Relaxed point defects in Hf3ZrN4 (P63/mmc)

Each is one defect in a periodic cell, named by the atoms that it adds and removes. Nearby atoms may have rearranged, and its site needn't be the most stable one. Unless it was free, the lattice is the bulk crystal's, which may come from another functional.

One N vacancy (Hf42N55Zr14), relaxed in PBEsol:
111
Lattice="6.3517 5.5007 0 1.5879 -8.251 0 -14.2912 -8.251 -21.0852" pbc="T T T"
Hf -12.702 -11.017 -21.074
Hf -9.515 -10.991 -21.074
Hf -11.133 -8.245 -21.073
Hf -9.527 -5.501 -21.068
N -11.108 -11.914 -19.767
N -7.946 -11.923 -19.762
N -12.703 -9.175 -19.767
N -9.534 -9.164 -19.768
N -11.108 -6.42 -19.762
N -7.941 -6.411 -19.762
Hf -9.54 -12.846 -18.483
Hf -11.116 -10.085 -18.493
Hf -4.731 -10.098 -18.451
Hf -9.513 -7.34 -18.485
Hf -6.358 -7.3 -18.452
Hf -7.941 -4.57 -18.486
Hf -7.969 -10.107 -18.45
N -9.528 -11.002 -17.216
N -6.354 -11.007 -17.214
N -11.117 -8.249 -17.215
N -7.945 -8.25 -17.213
N -4.761 -8.249 -17.214
N -9.528 -5.502 -17.225
N -6.353 -5.503 -17.215
Zr -7.94 -11.919 -15.815
Zr -9.524 -9.169 -15.814
Zr -6.353 -9.169 -15.832
Zr -3.178 -9.168 -15.815
Zr -7.941 -6.42 -15.815
Zr -4.768 -6.423 -15.816
Zr -6.356 -3.664 -15.815
N -6.352 -11 -14.411
N -7.939 -8.254 -14.41
N -4.767 -8.253 -14.412
N -9.529 -5.502 -14.414
N -6.353 -5.505 -14.412
N -3.173 -5.502 -14.413
N -4.768 -2.749 -14.411
Hf -7.942 -10.087 -13.152
Hf -4.765 -10.086 -13.154
Hf -6.352 -7.333 -13.15
Hf -3.176 -7.335 -13.155
Hf -7.939 -4.588 -13.156
Hf -4.763 -4.585 -13.163
Hf -3.176 -1.835 -13.155
N -6.35 -9.17 -11.868
N -3.177 -9.167 -11.863
N -4.762 -6.416 -11.866
N -1.586 -6.419 -11.863
N -6.351 -3.67 -11.865
N -3.179 -3.666 -11.865
N -1.592 -0.917 -11.863
Hf -4.766 -8.252 -10.542
Hf -1.586 -8.251 -10.545
Hf -6.352 -5.504 -10.545
Hf -3.177 -5.499 -10.546
Hf -0.001 -5.499 -10.542
Hf -4.764 -2.75 -10.544
Hf -1.585 -2.751 -10.546
N -4.763 -10.086 -9.223
N -3.174 -7.335 -9.223
N 0 -7.335 -9.223
N -4.763 -4.583 -9.221
N -1.589 -4.584 -9.221
N -3.177 -1.832 -9.222
N 0.001 -1.833 -9.22
Hf -3.18 -9.168 -7.93
Hf -1.587 -6.418 -7.931
Hf 1.586 -6.417 -7.934
Hf -3.174 -3.667 -7.931
Hf 0.003 -3.665 -7.932
Hf -1.589 -0.916 -7.931
Hf 1.589 -0.913 -7.932
N -1.587 -8.25 -6.678
N -3.176 -5.499 -6.677
N 0 -5.498 -6.676
N 3.178 -5.501 -6.677
N -1.587 -2.75 -6.676
N 1.589 -2.749 -6.676
N -0.001 -0.001 -6.676
Zr 0.001 -7.331 -5.27
Zr -1.589 -4.583 -5.275
Zr 1.591 -4.584 -5.27
Zr -3.172 -1.832 -5.274
Zr 0.001 -1.834 -5.274
Zr 3.177 -1.833 -5.275
Zr 1.587 0.917 -5.272
N 0.002 -5.498 -3.866
N 3.177 -5.504 -3.867
N -1.587 -2.75 -3.861
N 4.761 -2.752 -3.871
N 1.589 -2.746 -3.87
N 0 0.003 -3.866
N 3.181 -0.001 -3.87
Hf 1.589 -6.417 -2.577
Hf 0.011 -3.672 -2.618
Hf 3.167 -3.673 -2.61
Hf -1.588 -0.904 -2.616
Hf 1.587 -0.904 -2.609
Hf 4.776 -0.92 -2.611
Hf 3.166 1.829 -2.616
N 1.584 -4.563 -1.33
N 4.767 -4.581 -1.317
N 0.001 -1.835 -1.318
N 3.178 -1.834 -1.316
N 6.337 -1.846 -1.328
N 1.606 0.911 -1.329
N 4.761 0.916 -1.318
Hf 3.185 -5.495 -0.014
Hf 0.002 -0.008 -0.013
Hf 6.345 0.005 -0.013
